Relaxed point defects in SnPbZr2Ru4 (P4/mmm)

Each is one defect in a periodic cell, named by the atoms that it adds and removes. Nearby atoms may have rearranged, and its site needn't be the most stable one. Unless it was free, the lattice is the bulk crystal's, which may come from another functional.

Ru in place of one Sn atom (Pb18Ru73Sn17Zr36, charge +2, atomic moments summing to 2.1 μB), relaxed in r2SCAN:
144
Lattice="-4.5762 -13.7287 0 -9.1524 9.1524 -6.478 4.5762 4.5762 -12.9559" pbc="T T T"
Ru -6.932 -0.01 -17.888
Ru -4.568 11.509 -17.891
Ru -6.872 4.572 -17.841
Ru -4.577 6.867 -17.844
Pb -6.866 -2.287 -16.195
Zr -9.151 -0.002 -16.188
Zr -4.582 -0.001 -16.198
Pb -6.869 2.283 -16.201
Zr -4.577 4.574 -16.197
Pb -6.865 6.865 -16.193
Pb -2.291 6.862 -16.196
Zr -4.575 9.158 -16.198
Ru -2.28 -4.577 -14.551
Ru -9.152 2.293 -14.552
Ru -4.577 6.868 -14.552
Ru 0 6.858 -14.552
Ru -9.152 -2.293 -14.55
Ru -4.576 -2.29 -14.546
Ru -6.858 0 -14.55
Ru -2.291 0 -14.548
Ru -4.578 2.286 -14.549
Ru 0.003 2.293 -14.547
Ru -6.864 4.574 -14.549
Ru -2.284 4.576 -14.548
Ru -6.863 9.155 -14.546
Ru -2.286 9.153 -14.546
Zr -2.298 -6.855 -12.958
Sn -4.577 -4.576 -12.954
Sn 0.001 -4.583 -12.954
Zr -6.864 -2.288 -12.955
Zr -2.286 -2.289 -12.955
Sn -9.153 0.001 -12.954
Sn -4.574 0 -12.953
Sn -0.001 0.001 -12.957
Zr -6.863 2.288 -12.958
Zr -2.287 2.289 -12.956
Zr 2.289 2.29 -12.955
Sn -4.576 4.578 -12.958
Sn 0.007 4.576 -12.955
Zr -6.864 6.864 -12.956
Zr -2.287 6.863 -12.957
Sn -4.575 9.15 -12.955
Ru -4.573 -6.872 -11.36
Ru -0.009 -6.943 -11.414
Ru -6.869 -4.58 -11.363
Ru -2.282 -4.579 -11.361
Ru -9.154 -2.287 -11.363
Ru -4.573 -2.29 -11.365
Ru 0.002 -2.289 -11.366
Ru -6.866 -0.002 -11.367
Ru -2.287 0 -11.365
Ru 2.294 0.004 -11.363
Ru -9.152 2.294 -11.365
Ru -4.575 2.29 -11.366
Ru 0.005 2.296 -11.361
Ru -6.865 4.577 -11.366
Ru -2.286 4.576 -11.368
Ru 2.362 4.59 -11.415
Ru -4.577 6.865 -11.364
Ru -6.862 9.152 -11.363
Pb -2.286 -6.865 -9.716
Zr -9.156 -4.574 -9.714
Zr -4.576 -4.576 -9.714
Zr 0.002 -4.579 -9.72
Pb -11.446 -2.294 -9.711
Pb -6.862 -2.289 -9.717
Pb -2.287 -2.286 -9.714
Zr -9.155 -0.002 -9.715
Zr -4.576 0 -9.717
Zr 0.002 0.002 -9.718
Pb -6.865 2.287 -9.72
Pb -2.29 2.289 -9.716
Pb 2.294 2.294 -9.722
Zr -9.154 4.579 -9.713
Zr -4.577 4.576 -9.719
Zr 0.004 4.575 -9.72
Pb -6.866 6.865 -9.718
Pb -2.288 6.865 -9.717
Ru -2.291 -9.152 -8.071
Ru -4.576 -6.865 -8.069
Ru -6.867 -4.575 -8.065
Ru -2.288 -4.577 -8.068
Ru -9.158 -2.296 -8.072
Ru -4.577 -2.289 -8.067
Ru -0.001 -2.293 -8.069
Ru -11.446 -0.003 -8.071
Ru -6.865 0.001 -8.069
Ru -2.286 0.002 -8.066
Ru -9.155 2.29 -8.067
Ru -4.579 2.29 -8.069
Ru 0.002 2.288 -8.071
Ru -6.871 4.579 -8.072
Ru -2.284 4.581 -8.071
Ru -4.579 6.873 -8.073
Ru -11.514 -4.589 -8.02
Ru -9.143 6.942 -8.021
Sn -4.578 -9.15 -6.478
Zr -6.865 -6.862 -6.477
Zr -2.288 -6.863 -6.477
Sn -9.16 -4.576 -6.478
Sn -4.576 -4.577 -6.476
Sn 0 -4.576 -6.478
Zr -11.441 -2.289 -6.479
Zr -6.866 -2.289 -6.478
Zr -2.29 -2.287 -6.476
Sn -9.151 0 -6.477
Sn -4.579 0 -6.48
Sn 0 0 -6.479
Zr -6.867 2.289 -6.478
Zr -2.289 2.289 -6.478
Zr 2.288 2.288 -6.478
Sn -9.153 4.584 -6.479
Sn -4.575 4.576 -6.48
Zr -6.855 6.855 -6.475
Ru -6.867 -9.152 -4.888
Ru -2.289 -9.154 -4.887
Ru -9.153 -6.857 -4.882
Ru -4.576 -6.868 -4.882
Ru -6.869 -4.576 -4.886
Ru -2.289 -4.573 -4.885
Ru -9.156 -2.292 -4.887
Ru -4.575 -2.286 -4.884
Ru -0.001 -2.293 -4.882
Ru -6.862 0 -4.885
Ru -2.294 0.001 -4.884
Ru -4.577 2.29 -4.888
Ru 0 2.294 -4.884
Ru -6.873 4.578 -4.882
Zr -4.577 -9.158 -3.236
Pb -6.862 -6.862 -3.238
Pb -2.288 -6.864 -3.241
Zr -4.575 -4.574 -3.237
Pb -6.864 -2.288 -3.239
Pb -2.284 -2.283 -3.233
Zr -4.571 0.001 -3.236
Zr -0.002 0.003 -3.245
Pb -2.287 2.287 -3.239
Zr -4.576 4.577 -3.239
Ru -4.575 -6.867 -1.59
Ru -2.281 -4.571 -1.593
Ru -4.585 -11.508 -1.543
Ru -2.221 0.01 -1.547
Zr -2.288 -6.864 0
Ru 0 0 0.001

One Ru vacancy (Pb18Ru71Sn18Zr36, charge -2), relaxed in r2SCAN:
143
Lattice="-4.5762 -13.7287 0 -9.1524 9.1524 -6.478 4.5762 4.5762 -12.9559" pbc="T T T"
Ru -6.844 -0.028 -17.847
Ru -6.844 4.602 -17.844
Ru -4.555 6.884 -17.839
Ru -4.573 11.443 -17.845
Pb -6.975 2.288 -16.269
Pb -6.857 -2.288 -16.201
Zr -9.153 0.037 -16.23
Zr -4.583 0.004 -16.198
Pb -2.296 2.288 -16.196
Zr -4.58 4.572 -16.195
Pb -6.858 6.865 -16.199
Pb -2.276 6.867 -16.189
Zr -4.57 9.161 -16.2
Ru -9.156 -2.269 -14.566
Ru -6.866 0.008 -14.552
Ru -4.607 2.286 -14.568
Ru -0.005 2.283 -14.553
Ru -6.864 4.574 -14.552
Ru -6.861 9.152 -14.555
Ru -2.281 -4.579 -14.542
Ru -4.577 -2.289 -14.548
Ru -2.29 0.001 -14.55
Ru -9.154 2.287 -14.509
Ru -2.282 4.578 -14.544
Ru -4.57 6.866 -14.546
Ru 0.03 6.861 -14.527
Ru -2.28 9.159 -14.545
Sn -4.574 -4.573 -12.951
Zr -6.871 -2.278 -12.963
Zr -2.29 -2.291 -12.957
Sn -9.156 0.008 -12.956
Sn -4.586 0.004 -12.961
Sn -0.005 -0.006 -12.96
Zr -6.868 2.289 -12.962
Zr -2.299 2.285 -12.965
Zr 2.288 2.288 -12.96
Sn -4.579 4.575 -12.963
Sn 0.004 4.571 -12.953
Zr -6.864 6.858 -12.965
Zr -2.276 6.866 -12.955
Sn -4.576 9.157 -12.962
Sn 0 -9.084 -12.904
Zr -2.225 -6.865 -12.918
Sn -0.001 -4.647 -12.902
Ru -4.565 -6.863 -11.363
Ru -6.873 -4.574 -11.367
Ru -2.315 -4.553 -11.368
Ru -9.159 -2.283 -11.368
Ru -4.601 -2.269 -11.365
Ru 0 -2.289 -11.368
Ru -6.877 0.003 -11.363
Ru -2.301 -0.004 -11.37
Ru 2.286 -0.003 -11.37
Ru -4.578 2.292 -11.365
Ru -0.02 2.27 -11.374
Ru 2.264 4.546 -11.369
Ru -6.865 4.577 -11.366
Ru -2.294 4.574 -11.371
Ru -4.574 6.867 -11.367
Ru -6.866 9.148 -11.377
Ru -9.156 2.294 -11.337
Pb -2.18 -6.865 -9.792
Pb -6.857 -6.863 -9.72
Zr -9.161 -4.574 -9.714
Zr -4.574 -4.581 -9.72
Zr -0.001 -4.612 -9.75
Pb -11.448 -2.291 -9.721
Pb -6.879 -2.287 -9.712
Pb -2.298 -2.291 -9.723
Zr -9.164 -0.002 -9.707
Zr -4.584 -0.002 -9.72
Zr -0.004 -0.012 -9.726
Pb -6.869 2.289 -9.716
Pb -2.289 2.284 -9.724
Pb 2.282 2.286 -9.726
Zr -9.154 4.581 -9.713
Zr -4.576 4.577 -9.721
Zr 0.005 4.58 -9.723
Pb -6.866 6.868 -9.717
Ru -2.285 -9.146 -8.077
Ru -4.55 -6.865 -8.094
Ru -11.442 -4.574 -8.066
Ru -6.869 -4.574 -8.066
Ru -2.288 -4.581 -8.073
Ru -4.588 -2.29 -8.068
Ru -0.004 -2.316 -8.086
Ru -11.444 -0.002 -8.063
Ru -6.868 0.002 -8.061
Ru -2.291 -0.005 -8.073
Ru -9.153 2.289 -8.062
Ru -4.578 2.286 -8.072
Ru -0.004 2.28 -8.083
Ru -6.859 4.578 -8.07
Ru -2.287 4.576 -8.074
Ru -9.152 6.883 -8.058
Ru -4.574 6.86 -8.075
Ru -9.185 -2.293 -8.048
Sn -4.571 -9.152 -6.491
Zr -6.854 -6.867 -6.485
Zr -2.289 -6.865 -6.485
Sn -9.156 -4.581 -6.473
Sn -4.575 -4.579 -6.484
Sn -0.002 -4.583 -6.477
Zr -6.877 -2.289 -6.472
Zr -2.289 -2.297 -6.486
Sn -9.157 0.003 -6.47
Sn -4.577 -0.004 -6.478
Sn 0.001 -0.008 -6.489
Zr -6.862 2.291 -6.475
Zr -2.285 2.284 -6.485
Zr 2.288 2.293 -6.492
Sn -9.149 4.582 -6.478
Sn -4.57 4.576 -6.478
Zr -6.862 6.866 -6.479
Zr -11.502 -2.288 -6.44
Ru -6.856 -9.161 -4.896
Ru -2.291 -9.155 -4.891
Ru -9.127 -6.88 -4.889
Ru -4.575 -6.862 -4.891
Ru -6.862 -4.58 -4.89
Ru -2.293 -4.577 -4.886
Ru -9.163 -2.286 -4.883
Ru -4.577 -2.289 -4.886
Ru 0.002 -2.291 -4.893
Ru -6.861 0 -4.885
Ru -2.289 -0.008 -4.896
Ru -4.567 2.286 -4.888
Ru 0.004 2.285 -4.916
Ru -6.855 4.575 -4.888
Zr -9.139 -9.157 -3.234
Zr -4.575 -9.155 -3.238
Pb -6.859 -6.87 -3.238
Pb -2.293 -6.867 -3.234
Zr -4.578 -4.582 -3.237
Pb -2.286 -2.286 -3.238
Zr -4.569 0.001 -3.232
Zr 0.001 -0.001 -3.24
Pb -2.278 2.285 -3.243
Ru -4.577 -11.445 -1.62
Ru -4.578 -6.885 -1.579
Ru -2.287 -4.574 -1.593
Ru -2.282 0.002 -1.589
Zr -2.288 -6.865 0
